Relaxed surfaces of MoSi2 (P6222)

Miller indices refer to the conventional cell with roughly a = 4.6 Å, c = 6.6 Å. A slab's termination, or an adsorbate's site, needn't be the most stable one. Unless it was free, the lattice is the bulk crystal's, which may come from another functional.

A (0001) slab (6 Mo and 12 Si atoms), relaxed in r2SCAN+rVV10:
18
Lattice="4.5767 0 0 -2.2883 3.9635 0 0 0 25.5278" pbc="T T F"
Si 3.421 0.718 7.255
Si -1.133 3.245 7.255
Mo 1.144 1.982 7.448
Si 1.116 0.62 9.47
Mo -1.144 1.982 9.522
Si 1.172 3.343 9.47
Mo 2.288 0 11.678
Si 0.008 1.294 11.67
Si 2.28 2.669 11.67
Mo 1.144 1.982 13.849
Si 3.452 0.64 13.858
Si -1.163 3.323 13.858
Mo -1.144 1.982 16.006
Si 1.095 0.657 16.058
Si 1.193 3.307 16.058
Mo 2.288 0 18.08
Si -0.044 1.36 18.273
Si 2.333 2.604 18.273

A (11-21) slab (15 Mo and 30 Si atoms), relaxed in r2SCAN+rVV10:
45
Lattice="7.927 0 0 3.9635 6.9559 0 0 0 23.9803" pbc="T T F"
Si 3.288 2.475 7.284
Si 8.512 2.46 7.345
Si 1.457 0.117 7.544
Mo 5.945 2.475 7.46
Si 10.492 6.909 7.559
Mo 3.958 0.075 7.775
Si 7.298 4.561 7.909
Si 4.587 4.5 7.962
Mo 9.893 4.501 8.088
Si 7.261 1.695 9.405
Mo 1.978 1.714 9.522
Si 4.623 1.72 9.497
Mo 4.007 6.204 9.781
Si 6.647 6.201 9.764
Si 9.221 6.232 9.821
Si 8.543 3.793 10.119
Si 3.313 3.773 10.187
Mo 5.946 3.788 10.224
Si 3.32 0.928 11.605
Mo 5.96 0.934 11.619
Si 0.649 0.936 11.65
Si 5.269 5.45 11.99
Mo 7.944 5.45 11.99
Si 10.618 5.45 11.99
Si 4.612 3.008 12.33
Mo 1.996 3.01 12.361
Si 7.283 3.016 12.376
Mo 1.982 0.157 13.757
Si 7.277 0.171 13.793
Si 4.58 0.151 13.861
Mo 4.007 4.696 14.199
Si 6.647 4.699 14.217
Si 9.221 4.669 14.159
Mo 5.942 2.231 14.458
Si 8.586 2.224 14.484
Si 3.298 2.249 14.575
Mo 9.893 6.4 15.893
Si 4.587 6.401 16.018
Si 7.298 6.34 16.071
Mo 7.922 3.87 16.206
Si 5.421 3.828 16.436
Si 2.565 3.991 16.422
Mo 1.981 1.47 16.52
Si 4.548 1.485 16.635
Si 7.252 1.47 16.696

A (10-11) slab (12 Mo and 24 Si atoms), relaxed in r2SCAN+rVV10:
36
Lattice="4.5767 0 0 2.2883 7.6718 0 0 0 28.1733" pbc="T T F"
Si 3.428 6.801 7.397
Si 4.632 4.433 7.904
Si 3.351 1.586 8.42
Mo 5.706 6.731 8.49
Mo 2.321 3.804 9.01
Mo 1.152 0.886 9.61
Si 3.458 5.957 9.627
Si 4.575 3.088 10.012
Si 3.403 0.206 10.703
Si 5.681 5.31 10.653
Si 2.3 2.402 11.262
Mo 3.443 4.607 11.835
Si 3.454 7.198 11.799
Mo 4.575 1.712 12.412
Mo 5.725 6.472 12.946
Si 1.168 3.916 12.959
Si 2.289 1.038 13.504
Si 3.412 3.243 14.08
Si 3.412 5.785 14.093
Si 4.578 0.318 14.67
Mo 1.148 2.556 15.228
Si 5.744 5.111 15.215
Mo 4.574 7.315 15.762
Mo 3.443 4.421 16.339
Si 3.454 1.83 16.374
Si 2.299 6.625 16.912
Si 1.114 1.15 17.47
Si 5.68 3.718 17.52
Si 4.575 5.939 18.162
Si 3.458 3.071 18.545
Mo 3.44 0.471 18.564
Mo 2.32 5.223 19.165
Mo 1.13 2.296 19.682
Si 3.35 7.442 19.753
Si 4.632 4.593 20.27
Si 3.428 2.226 20.774

A (11-20) slab (30 Mo and 60 Si atoms), relaxed in r2SCAN+rVV10:
90
Lattice="7.927 0 0 0 13.1373 0 0 0 26.0217" pbc="T T F"
Si 1.29 0.163 7.216
Si 6.637 12.975 7.216
Mo 3.964 0 7.415
Si 4.618 2.193 8.339
Si 3.309 10.944 8.339
Si 7.337 2.159 8.395
Si 3.403 4.348 8.418
Si 0.685 4.361 8.413
Si 4.524 8.789 8.418
Si 7.242 8.776 8.413
Si 0.59 10.979 8.395
Mo 2.02 2.195 8.535
Mo 5.907 10.942 8.535
Mo 5.991 4.287 8.565
Mo 1.936 8.85 8.565
Si 2.575 6.494 9.33
Si 5.352 6.643 9.33
Si 5.255 0.05 9.549
Si 2.672 13.087 9.549
Mo 0 0 9.618
Mo 0 6.569 9.571
Si 4.641 4.383 10.647
Si 3.286 8.754 10.647
Si 0.668 2.184 10.748
Si 3.355 2.17 10.673
Mo 1.999 4.363 10.729
Si 7.28 4.351 10.717
Si 0.647 8.786 10.717
Mo 5.928 8.774 10.729
Si 4.572 10.967 10.673
Si 7.259 10.953 10.748
Mo 5.962 2.151 10.764
Mo 1.965 10.987 10.764
Si 1.296 6.574 11.784
Mo 3.964 6.569 11.807
Si 6.631 6.563 11.784
Si 1.291 0.011 11.922
Mo 3.964 0 11.911
Si 6.636 13.127 11.922
Mo 1.991 2.19 13.029
Si 7.298 2.188 13.009
Si 0.659 4.394 12.969
Si 3.334 4.381 13.013
Mo 5.955 4.379 12.993
Si 7.268 8.744 12.969
Mo 1.972 8.758 12.993
Si 4.593 8.756 13.013
Si 0.629 10.95 13.009
Mo 5.936 10.948 13.029
Si 4.622 2.175 13.052
Si 3.305 10.962 13.052
Mo 0 6.569 14.111
Si 2.673 6.58 14.1
Si 5.254 6.558 14.1
Mo 0 0 14.215
Si 2.667 0.005 14.238
Si 5.26 13.132 14.238
Si 3.317 2.218 15.305
Mo 5.962 2.205 15.293
Mo 1.998 4.418 15.258
Si 4.631 4.384 15.274
Si 7.319 4.399 15.349
Si 0.608 8.739 15.349
Mo 5.929 8.719 15.258
Si 3.296 8.753 15.274
Mo 1.965 10.932 15.293
Si 4.61 10.92 15.305
Si 0.678 2.186 15.374
Si 7.249 10.952 15.374
Mo 3.964 6.569 16.403
Mo 3.964 0 16.451
Si 1.291 6.518 16.473
Si 6.636 6.619 16.473
Si 6.539 0.075 16.692
Si 1.388 13.063 16.692
Mo 2.028 2.282 17.457
Mo 5.983 4.374 17.487
Mo 1.944 8.764 17.487
Mo 5.899 10.856 17.457
Si 4.649 2.208 17.609
Si 7.366 2.221 17.603
Si 3.374 4.41 17.626
Si 4.553 8.727 17.626
Si 0.561 10.917 17.603
Si 3.278 10.93 17.609
Si 0.654 4.376 17.683
Si 7.273 8.762 17.683
Mo 0 6.569 18.606
Si 5.253 6.406 18.806
Si 2.674 6.731 18.806

A (0001) slab (9 Mo and 18 Si atoms), relaxed in r2SCAN+rVV10 with the first 9 atoms held:
27
Lattice="4.5767 0 0 -2.2883 3.9635 0 0 0 32.0965" pbc="T T F"
Si 3.452 0.65 13.859
Mo 1.144 1.982 13.859
Si -1.163 3.314 13.859
Si 1.125 0.65 16.048
Mo -1.144 1.982 16.048
Si 1.163 3.314 16.048
Mo 2.288 0 18.238
Si 0 1.299 18.238
Si 2.288 2.664 18.238
Si 3.422 0.719 7.249
Si -1.134 3.244 7.249
Mo 1.144 1.982 7.446
Si 1.12 0.618 9.466
Mo -1.144 1.982 9.519
Si 1.169 3.346 9.466
Mo 2.288 0 11.687
Si 0.008 1.295 11.665
Si 2.28 2.668 11.665
Si 3.451 0.641 20.432
Mo 1.144 1.982 20.41
Si -1.163 3.323 20.432
Si 1.095 0.661 22.631
Mo -1.144 1.982 22.577
Si 1.194 3.302 22.631
Mo 2.288 0 24.65
Si -0.046 1.359 24.848
Si 2.334 2.604 24.848

A (11-21) slab (24 Mo and 48 Si atoms), relaxed in r2SCAN+rVV10 with the first 24 atoms held:
72
Lattice="7.927 0 0 3.9635 6.9559 0 0 0 30.4631" pbc="T T F"
Si 4.613 3.012 12.332
Mo 1.982 3.006 12.35
Si 7.277 3 12.368
Mo 1.982 0.186 13.791
Si 4.613 0.179 13.809
Si 7.277 0.192 13.773
Mo 3.964 4.697 14.151
Si 6.628 4.697 14.151
Si 9.226 4.697 14.151
Si 3.314 2.247 14.529
Mo 5.945 2.253 14.511
Si 8.577 2.26 14.493
Si 7.277 6.395 15.934
Si 4.613 6.382 15.97
Mo 9.909 6.389 15.952
Si 2.664 3.945 16.312
Si 5.263 3.945 16.312
Mo 7.927 3.945 16.312
Mo 1.982 1.501 16.672
Si 4.613 1.507 16.654
Si 7.277 1.494 16.69
Si 3.314 5.642 18.095
Mo 5.945 5.636 18.113
Si 8.577 5.63 18.131
Si 3.29 2.47 7.285
Si 8.51 2.458 7.345
Si 1.45 0.111 7.537
Mo 5.944 2.471 7.459
Si 10.486 6.901 7.553
Mo 3.952 0.065 7.777
Si 7.296 4.556 7.907
Si 4.585 4.495 7.971
Mo 9.892 4.495 8.094
Si 7.258 1.691 9.397
Mo 1.974 1.704 9.52
Si 4.621 1.719 9.488
Mo 4.002 6.207 9.788
Si 6.639 6.192 9.756
Si 9.215 6.232 9.819
Si 8.541 3.786 10.121
Si 3.311 3.768 10.178
Mo 5.942 3.783 10.23
Si 0.645 0.94 11.637
Si 3.315 0.935 11.589
Mo 5.954 0.935 11.633
Mo 7.933 5.449 12.007
Si 10.603 5.447 11.965
Si 5.262 5.462 11.983
Mo 3.97 3.193 18.456
Si 6.64 3.195 18.498
Si 9.225 3.18 18.48
Si 0.645 0.746 18.826
Mo 5.954 0.751 18.831
Si 3.315 0.751 18.874
Mo 9.905 4.859 20.233
Si 4.577 4.856 20.342
Si 7.275 4.874 20.285
Si 5.251 2.41 20.644
Si 2.676 2.45 20.707
Mo 7.966 2.435 20.675
Mo 5.937 6.938 20.943
Si 8.585 6.923 20.975
Si 11.221 6.951 21.066
Mo 5.928 4.147 22.369
Si 8.548 4.147 22.493
Si 3.333 4.086 22.556
Mo 3.952 1.621 22.686
Si 1.45 1.575 22.926
Si 6.522 1.741 22.91
Mo 9.907 6.171 23.005
Si 4.547 6.184 23.118
Si 7.253 6.172 23.179

A (10-11) slab (18 Mo and 36 Si atoms), relaxed in r2SCAN+rVV10 with the first 16 atoms held:
54
Lattice="4.5767 0 0 2.2883 7.6718 0 0 0 34.9604" pbc="T T F"
Si 4.577 0.325 14.671
Mo 1.144 2.553 15.218
Si 5.74 5.116 15.208
Mo 4.577 7.326 15.783
Mo 3.433 4.427 16.349
Si 3.452 1.864 16.358
Si 2.288 6.655 16.896
Si 1.125 1.193 17.471
Si 1.125 3.739 17.49
Si 4.577 5.949 18.065
Mo 3.433 0.505 18.611
Si 3.452 3.068 18.602
Mo 2.288 5.278 19.177
Mo 1.144 2.38 19.743
Si 3.452 7.489 19.752
Si 4.577 4.607 20.289
Si 3.426 6.816 7.394
Si 4.632 4.434 7.908
Si 3.351 1.586 8.416
Mo 5.704 6.729 8.492
Mo 2.322 3.804 9.013
Mo 1.152 0.883 9.61
Si 3.457 5.956 9.622
Si 4.575 3.086 10.009
Si 3.403 0.208 10.699
Si 5.679 5.312 10.655
Si 2.301 2.406 11.256
Mo 3.443 4.611 11.841
Si 3.452 7.199 11.795
Mo 4.573 1.712 12.41
Si 5.741 3.92 12.949
Mo 5.722 6.478 12.957
Si 2.289 1.043 13.49
Si 3.412 3.249 14.072
Si 3.411 5.794 14.092
Si 3.412 1.684 20.888
Si 5.699 6.81 20.869
Si 2.288 3.889 21.47
Si 1.164 1.013 22.011
Mo 3.433 6.126 22.004
Mo 4.573 3.22 22.551
Mo 3.442 0.321 23.119
Si 5.74 5.405 23.165
Si 2.301 2.526 23.705
Si 3.402 4.724 24.261
Si 3.391 7.292 24.305
Si 4.574 1.846 24.952
Si 5.745 6.649 25.337
Mo 5.729 4.05 25.35
Mo 2.321 1.128 25.949
Si 3.35 3.347 26.544
Mo 3.417 5.875 26.468
Si 4.631 0.498 27.054
Si 5.714 5.788 27.564

A (11-20) slab (48 Mo and 96 Si atoms), relaxed in r2SCAN+rVV10 with the first 42 atoms held:
144
Lattice="7.927 0 0 0 13.1373 0 0 0 32.8867" pbc="T T F"
Mo 0 0 14.155
Si 2.664 0 14.155
Si 5.263 0 14.155
Mo 0 6.569 14.155
Si 2.664 6.569 14.155
Si 5.263 6.569 14.155
Si 0.65 2.19 15.318
Si 3.314 2.19 15.28
Mo 5.945 2.19 15.299
Mo 1.982 4.379 15.299
Si 4.613 4.379 15.28
Si 7.277 4.379 15.318
Si 0.65 8.758 15.318
Si 3.314 8.758 15.28
Mo 5.945 8.758 15.299
Mo 1.982 10.948 15.299
Si 4.613 10.948 15.28
Si 7.277 10.948 15.318
Si 1.299 0 16.443
Mo 3.964 0 16.443
Si 6.628 0 16.443
Si 1.299 6.569 16.443
Mo 3.964 6.569 16.443
Si 6.628 6.569 16.443
Mo 1.982 2.19 17.588
Si 4.613 2.19 17.607
Si 7.277 2.19 17.568
Si 0.65 4.379 17.568
Si 3.314 4.379 17.607
Mo 5.945 4.379 17.588
Mo 1.982 8.758 17.588
Si 4.613 8.758 17.607
Si 7.277 8.758 17.568
Si 0.65 10.948 17.568
Si 3.314 10.948 17.607
Mo 5.945 10.948 17.588
Mo 0 0 18.732
Si 2.664 0 18.732
Si 5.263 0 18.732
Mo 0 6.569 18.732
Si 2.664 6.569 18.732
Si 5.263 6.569 18.732
Si 1.293 0.168 7.201
Si 6.634 12.969 7.201
Mo 3.964 0 7.405
Si 4.614 2.203 8.322
Si 3.313 10.934 8.322
Si 7.335 2.173 8.392
Si 0.684 4.373 8.42
Si 3.4 4.36 8.418
Si 4.527 8.778 8.418
Si 7.243 8.764 8.42
Si 0.592 10.965 8.392
Mo 2.017 2.205 8.527
Mo 5.91 10.933 8.527
Mo 5.986 4.298 8.574
Mo 1.941 8.839 8.574
Si 2.567 6.485 9.332
Si 5.36 6.653 9.332
Si 5.256 0.055 9.526
Si 2.671 13.082 9.526
Mo 0 0 9.598
Mo 0 6.569 9.591
Si 0.663 2.193 10.726
Si 3.349 2.177 10.658
Mo 1.992 4.37 10.745
Si 4.634 4.4 10.65
Si 7.27 4.354 10.721
Si 3.293 8.738 10.65
Si 0.657 8.783 10.721
Mo 5.935 8.768 10.745
Si 7.264 10.944 10.726
Si 4.578 10.96 10.658
Mo 5.955 2.156 10.759
Mo 1.972 10.981 10.759
Si 1.303 6.581 11.8
Mo 3.964 6.569 11.849
Si 6.624 6.556 11.8
Si 1.297 0.018 11.873
Mo 3.964 0 11.896
Si 6.63 13.119 11.873
Mo 1.983 2.195 13.024
Si 4.615 2.191 13.021
Si 7.282 2.192 12.979
Si 0.649 4.396 12.968
Si 3.325 4.387 13.019
Mo 5.948 4.386 13.016
Si 7.278 8.741 12.968
Mo 1.979 8.751 13.016
Si 4.602 8.751 13.019
Si 0.645 10.945 12.979
Si 3.312 10.947 13.021
Mo 5.944 10.942 13.024
Si 0.649 2.173 19.919
Si 3.325 2.182 19.868
Mo 5.948 2.183 19.87
Mo 1.983 4.373 19.863
Si 4.615 4.378 19.865
Si 7.282 4.376 19.908
Si 0.645 8.761 19.908
Si 3.312 8.759 19.865
Mo 5.944 8.764 19.863
Mo 1.979 10.955 19.87
Si 4.602 10.955 19.868
Si 7.278 10.965 19.919
Mo 3.964 0 21.038
Si 1.297 6.551 21.014
Mo 3.964 6.569 20.99
Si 6.63 6.587 21.014
Si 6.624 0.012 21.087
Si 1.303 13.125 21.087
Mo 1.992 2.199 22.142
Mo 5.955 4.413 22.127
Mo 1.972 8.725 22.127
Mo 5.935 10.938 22.142
Si 4.634 2.169 22.236
Si 7.27 2.214 22.165
Si 0.663 4.375 22.16
Si 3.349 4.391 22.229
Si 4.578 8.746 22.229
Si 7.264 8.762 22.16
Si 0.657 10.923 22.165
Si 3.293 10.968 22.236
Mo 0 0 23.295
Mo 0 6.569 23.289
Si 5.256 6.513 23.361
Si 2.671 6.624 23.361
Si 2.567 0.084 23.554
Si 5.36 13.053 23.554
Mo 5.986 2.27 24.313
Mo 1.941 10.867 24.313
Mo 2.017 4.364 24.359
Mo 5.91 8.773 24.359
Si 0.684 2.196 24.467
Si 3.4 2.209 24.469
Si 7.335 4.396 24.495
Si 0.592 8.741 24.495
Si 4.527 10.928 24.469
Si 7.243 10.942 24.467
Si 4.614 4.365 24.565
Si 3.313 8.772 24.565
Mo 3.964 6.569 25.482
Si 1.293 6.401 25.685
Si 6.634 6.737 25.685

A (10-12) slab (15 Mo and 30 Si atoms), relaxed in r2SCAN+rVV10:
45
Lattice="4.5767 0 0 0 10.2949 0 0 0 27.2387" pbc="T T F"
Si 3.397 0.91 7.451
Si 0.005 3.923 7.815
Si 3.468 6.841 8.157
Mo 1.124 0.088 8.253
Mo 2.299 2.889 8.658
Si 3.44 9.179 8.851
Mo 1.133 5.821 9.091
Si 4.573 1.942 9.343
Si 1.177 8.231 9.617
Si 3.434 4.816 9.76
Si 2.322 0.779 10.277
Si 1.094 3.792 10.654
Mo 3.452 7.174 10.74
Mo 0.004 10.08 11.117
Mo 3.437 2.693 11.525
Si 1.115 6.152 11.534
Si 2.257 9.063 11.851
Si 1.171 1.661 12.35
Si 3.459 5.111 12.315
Si 4.576 8.009 12.812
Si 3.401 0.636 13.186
Mo 1.149 4.068 13.203
Mo 2.295 6.985 13.619
Mo 1.149 9.903 14.036
Si 3.401 3.04 14.053
Si 4.576 5.961 14.426
Si 1.171 2.014 14.889
Si 3.459 8.859 14.923
Si 2.257 4.908 15.388
Mo 3.437 0.982 15.714
Si 1.115 7.818 15.705
Mo 0.004 3.89 16.122
Mo 3.452 6.796 16.498
Si 1.094 10.178 16.584
Si 2.322 2.897 16.962
Si 3.434 9.155 17.478
Si 1.177 5.739 17.622
Si 4.573 1.734 17.895
Mo 1.133 8.15 18.148
Si 3.44 4.791 18.388
Mo 2.299 0.786 18.581
Mo 1.124 3.588 18.986
Si 3.468 7.13 19.082
Si 0.005 10.047 19.423
Si 3.397 2.766 19.788

A (21-32) slab (24 Mo and 48 Si atoms), relaxed in r2SCAN+rVV10 with the first 27 atoms held:
72
Lattice="8.0058 0 0 -2.7732 10.9197 0 0 0 25.4686" pbc="T T F"
Mo 3.436 8.903 10.701
Mo -0.323 6.389 10.928
Si 5.898 8.227 10.932
Si 7.517 0.218 11.171
Si 0.975 8.636 11.364
Si -0.822 10.44 11.379
Si 0.82 2.5 11.595
Mo 3.27 1.79 11.837
Si 2.305 10.892 11.856
Mo 2.128 4.735 12.064
Mo 6.375 2.22 12.291
Si 4.59 4.059 12.295
Si 3.436 6.969 12.534
Si -0.334 4.468 12.727
Si 5.876 6.272 12.742
Si 4.744 9.252 12.958
Si 0.997 6.724 13.219
Mo -0.811 8.541 13.2
Mo 0.82 0.566 13.427
Mo 2.294 8.971 13.654
Si 0.508 10.81 13.658
Si 2.128 2.801 13.897
Si 6.364 0.299 14.09
Si 4.568 2.103 14.105
Si 3.436 5.083 14.321
Si -0.312 2.555 14.582
Mo 5.887 4.372 14.563
Si 1.15 0.988 7.448
Si -0.599 4.022 7.529
Si 3.753 1.622 7.785
Mo 1.848 3.359 7.897
Si 3.227 5.514 8.067
Mo 0.77 6.249 8.117
Mo 4.98 3.785 8.275
Si 2.114 8.45 8.39
Si 4.569 8.089 8.517
Si 6.32 6.055 8.551
Si 3.452 10.831 8.891
Si -0.345 8.366 9.007
Mo -2.162 10.156 9.18
Mo -0.494 2.184 9.379
Mo 1.045 10.556 9.518
Si 2.003 1.474 9.628
Si 0.765 4.391 9.847
Si 5.052 1.865 9.916
Si 3.22 3.682 10.018
Si 2.124 6.671 10.155
Mo 4.589 5.993 10.434
Si 6.349 4.146 10.469
Mo 4.77 7.295 14.753
Mo 1.004 4.792 14.974
Si -0.789 6.638 15.078
Si -1.956 9.476 15.314
Si 2.329 7.059 15.438
Si 0.508 8.825 15.441
Si 2.094 0.869 15.668
Mo 4.587 0.189 15.87
Si 3.598 9.319 16.025
Mo 3.383 3.106 16.185
Mo 7.703 0.62 16.323
Si 5.831 2.383 16.429
Si 4.767 5.316 16.701
Si 0.892 2.825 16.791
Si -0.691 4.774 16.979
Mo 0.576 6.958 17.164
Si -1.868 7.626 17.186
Si 2.349 5.16 17.3
Mo -0.559 9.857 17.414
Mo 3.659 7.419 17.587
Si 3.14 1.239 17.845
Si 1.805 9.096 17.789
Si 5.005 9.582 18.068

A (21-32) slab (24 Mo and 48 Si atoms), relaxed in r2SCAN+rVV10 with the first 27 atoms held:
72
Lattice="8.0058 0 0 -2.7732 10.9197 0 0 0 25.268" pbc="T T F"
Mo -0.323 6.389 10.713
Si 5.898 8.227 10.716
Si 7.517 0.218 10.955
Si 0.975 8.636 11.148
Si -0.822 10.44 11.163
Si 0.82 2.5 11.379
Mo 3.27 1.79 11.621
Si 2.305 10.892 11.64
Mo 2.128 4.735 11.848
Mo 6.375 2.22 12.076
Si 4.59 4.059 12.079
Si 3.436 6.969 12.318
Si -0.334 4.468 12.511
Si 5.876 6.272 12.526
Si 4.744 9.252 12.742
Si 0.997 6.724 13.003
Mo -0.811 8.541 12.984
Mo 0.82 0.566 13.211
Mo 2.294 8.971 13.439
Si 0.508 10.81 13.442
Si 2.128 2.801 13.681
Si 6.364 0.299 13.874
Si 4.568 2.103 13.889
Si 3.436 5.083 14.105
Mo 5.887 4.372 14.347
Si -0.312 2.555 14.366
Mo 4.744 7.317 14.574
Si -0.582 3.98 7.362
Si 3.66 1.635 7.575
Mo 1.891 3.432 7.695
Si 3.247 5.547 7.844
Mo 0.775 6.262 7.914
Mo 4.974 3.804 8.076
Si 2.089 8.472 8.209
Si 6.343 6.043 8.359
Si 4.528 8.08 8.36
Si 3.446 10.826 8.681
Si -0.349 8.367 8.819
Mo -2.184 10.124 9.006
Si 1.922 1.429 9.221
Mo -0.508 2.178 9.169
Mo 1.029 10.555 9.341
Si 0.775 4.396 9.642
Si 5.03 1.855 9.67
Si 3.198 3.65 9.805
Si 2.126 6.67 9.956
Mo 4.589 6 10.224
Si 6.35 4.14 10.256
Mo 3.425 8.895 10.542
Mo 1.004 4.807 14.758
Si -0.791 6.639 14.867
Si -1.946 9.51 15.096
Si 2.32 7.051 15.213
Si 0.506 8.834 15.24
Mo 4.595 0.162 15.622
Si 2.126 0.886 15.563
Si 3.607 9.285 15.805
Mo 3.404 3.103 15.95
Mo 7.638 0.646 16.174
Si 5.803 2.427 16.256
Si 4.756 5.357 16.45
Si 0.907 2.853 16.609
Si -0.619 4.779 16.812
Mo 0.604 6.975 16.95
Si -1.861 7.62 16.95
Si 2.324 5.122 17.074
Mo -0.572 9.848 17.213
Mo 3.679 7.397 17.405
Si 1.823 9.185 17.675
Si 3.533 1.207 17.76
Si 5.012 9.588 17.886
Si 5.757 0.404 17.975

A (10-15) slab (27 Mo and 54 Si atoms), relaxed in r2SCAN+rVV10:
81
Lattice="4.5767 0 0 2.2883 20.8778 0 0 0 25.8101" pbc="T T F"
Si 5.621 20.703 7.396
Si 2.314 6.255 7.592
Si 3.463 12.476 7.677
Mo 3.341 19.738 7.915
Mo 4.624 5.175 8.1
Si 5.722 18.393 8.155
Mo 5.747 11.5 8.283
Si 2.271 3.88 8.36
Si 3.445 10.232 8.54
Si 3.39 17.222 8.542
Si 4.579 2.746 8.733
Si 1.182 8.99 8.941
Mo 5.732 16.022 9.096
Mo 2.232 1.443 9.187
Si 3.479 14.711 9.243
Mo 3.432 7.726 9.429
Si 4.516 0.303 9.503
Si 5.786 13.537 9.617
Si 1.178 6.523 9.772
Si 4.578 19.717 10.032
Si 3.371 5.229 10.225
Mo 3.467 12.185 10.261
Mo 2.28 18.525 10.475
Si 5.714 10.891 10.642
Mo 1.143 3.963 10.697
Si 4.548 17.287 10.814
Si 3.45 2.716 11.022
Si 3.478 9.695 11.008
Si 2.32 15.94 11.241
Si 1.114 1.463 11.443
Mo 1.17 8.417 11.484
Mo 4.591 14.727 11.651
Mo 3.425 0.204 11.843
Si 3.423 7.161 11.883
Si 2.278 13.506 12.011
Si 1.174 5.929 12.288
Si 3.448 19.813 12.294
Si 4.591 12.197 12.501
Mo 3.432 4.65 12.712
Si 5.677 18.562 12.685
Mo 2.311 10.969 12.905
Si 1.1 3.376 13.125
Mo 3.432 17.288 13.098
Si 4.591 9.741 13.31
Si 3.448 2.125 13.516
Si 5.75 16.009 13.522
Si 2.278 8.432 13.799
Si 3.423 14.777 13.927
Mo 1.137 0.856 13.967
Mo 4.591 7.211 14.159
Mo 5.747 13.521 14.326
Si 5.69 20.475 14.366
Si 2.32 5.998 14.569
Si 3.479 12.243 14.802
Si 3.45 19.222 14.788
Si 4.548 4.651 14.996
Mo 5.719 17.975 15.113
Si 5.714 11.047 15.169
Mo 2.28 3.413 15.335
Mo 3.467 9.753 15.549
Si 3.371 16.709 15.585
Si 4.578 2.221 15.778
Si 5.755 15.415 16.038
Si 1.21 8.401 16.193
Si 2.228 0.757 16.307
Mo 3.432 14.211 16.381
Si 3.479 7.227 16.568
Mo 6.809 20.494 16.623
Mo 1.155 5.916 16.714
Si 5.759 12.948 16.869
Si 4.579 19.191 17.077
Si 3.39 4.716 17.268
Si 3.445 11.706 17.271
Si 2.271 18.058 17.45
Mo 1.17 10.438 17.527
Si 1.145 3.544 17.655
Mo 4.623 16.763 17.71
Mo 3.341 2.2 17.894
Si 3.463 9.461 18.132
Si 2.314 15.683 18.219
Si 1.044 1.235 18.414

A (10-11) slab (12 Mo and 24 Si atoms), relaxed in r2SCAN+rVV10 with the first 13 atoms held:
36
Lattice="4.5767 0 0 2.2883 7.6718 0 0 0 27.5793" pbc="T T F"
Mo 4.577 7.326 11.796
Si 3.452 1.864 12.371
Mo 3.433 4.427 12.361
Si 2.288 6.655 12.908
Si 1.125 1.193 13.483
Si 1.125 3.739 13.502
Si 4.577 5.949 14.077
Mo 3.433 0.505 14.624
Si 3.452 3.068 14.614
Mo 2.288 5.278 15.189
Mo 1.144 2.38 15.755
Si 3.452 7.489 15.765
Si 4.577 4.607 16.302
Si 2.354 2.467 7.346
Si 3.351 7.204 7.834
Mo 3.397 4.702 7.967
Mo 4.598 1.757 8.453
Si 5.721 3.982 8.824
Mo 5.727 6.528 9.021
Si 2.282 1.065 9.393
Si 3.373 3.285 10.056
Si 3.401 5.829 10.129
Si 4.584 0.363 10.667
Mo 1.152 2.562 11.24
Si 5.748 5.117 11.165
Si 3.387 1.672 16.942
Si 5.684 6.793 16.882
Si 2.246 3.875 17.576
Mo 3.429 6.073 17.931
Si 1.146 0.961 18.077
Mo 4.585 3.194 18.62
Mo 3.426 0.237 19.086
Si 5.703 5.424 19.32
Si 2.31 2.45 19.692
Si 3.316 4.837 20.267
Si 3.479 7.23 20.277

A (22-41) slab (30 Mo and 60 Si atoms), relaxed in r2SCAN+rVV10 with the first 36 atoms held:
90
Lattice="7.927 0 0 3.9635 13.3352 0 0 0 25.4951" pbc="T T F"
Si 2.664 6.079 10.672
Si 5.263 6.079 10.672
Mo 7.927 6.079 10.672
Si 3.314 1.571 11.028
Mo 5.945 1.568 11.047
Si 0.65 1.565 11.066
Mo 1.982 3.725 11.423
Si 4.613 3.728 11.404
Si 7.277 3.722 11.442
Si 5.263 12.55 11.799
Mo 7.927 12.55 11.799
Si 10.591 12.55 11.799
Si 3.314 8.043 12.156
Mo 5.945 8.039 12.175
Si 8.577 8.036 12.193
Si 4.613 10.2 12.531
Si 7.277 10.193 12.569
Mo 9.909 10.196 12.55
Mo 3.964 5.686 12.926
Si 6.628 5.686 12.926
Si 9.226 5.686 12.926
Mo 1.982 1.175 13.302
Si 4.613 1.172 13.321
Si 7.277 1.179 13.283
Si 3.314 3.329 13.696
Mo 5.945 3.332 13.677
Si 8.577 3.336 13.659
Mo 3.964 12.157 14.053
Si 6.628 12.157 14.053
Si 9.226 12.157 14.053
Si 4.613 7.643 14.448
Si 7.277 7.65 14.41
Mo 9.909 7.647 14.429
Si 3.314 9.8 14.823
Mo 5.945 9.804 14.805
Si 8.577 9.807 14.786
Si 1.285 0.184 7.233
Si 10.595 13.212 7.171
Mo 3.944 0.008 7.405
Si 8.493 8.831 7.716
Si 3.291 8.857 7.664
Mo 5.924 8.879 7.821
Si 7.278 11.002 7.936
Si 4.578 11.011 8
Mo 9.872 10.964 8.129
Si 6.516 6.418 8.334
Si 9.368 6.531 8.305
Mo 3.949 6.554 8.536
Si 4.561 2.028 8.691
Si 7.282 1.963 8.723
Mo 1.99 1.971 8.882
Si 3.342 4.14 9.071
Si 8.536 4.095 9.1
Mo 5.941 4.109 9.227
Si 6.63 12.909 9.492
Si 9.206 13.027 9.496
Mo 3.951 12.949 9.556
Si 7.252 8.424 9.865
Mo 9.89 8.448 9.972
Si 4.61 8.454 9.959
Si 8.54 10.625 10.23
Si 3.302 10.598 10.302
Mo 5.932 10.611 10.333
Si 2.69 5.324 15.234
Si 5.257 5.286 15.179
Mo 7.973 5.31 15.217
Si 3.308 0.791 15.535
Mo 5.957 0.786 15.512
Si 0.658 0.761 15.595
Mo 1.986 2.945 15.869
Si 4.623 2.93 15.895
Si 7.277 2.953 15.976
Mo 7.92 11.769 16.28
Si 5.344 11.668 16.476
Si 10.507 11.792 16.479
Mo 5.93 7.272 16.602
Si 8.528 7.302 16.731
Si 3.331 7.243 16.795
Mo 9.892 9.379 16.901
Si 4.538 9.379 17.057
Si 7.234 9.424 17.092
Mo 3.977 4.839 17.33
Si 6.53 4.973 17.5
Si 1.472 4.845 17.561
Mo 1.99 0.482 17.67
Si 4.645 0.387 17.794
Si 7.341 0.406 17.792
Mo 5.966 2.513 18.034
Si 8.551 2.569 18.113
Si 3.337 2.533 18.164
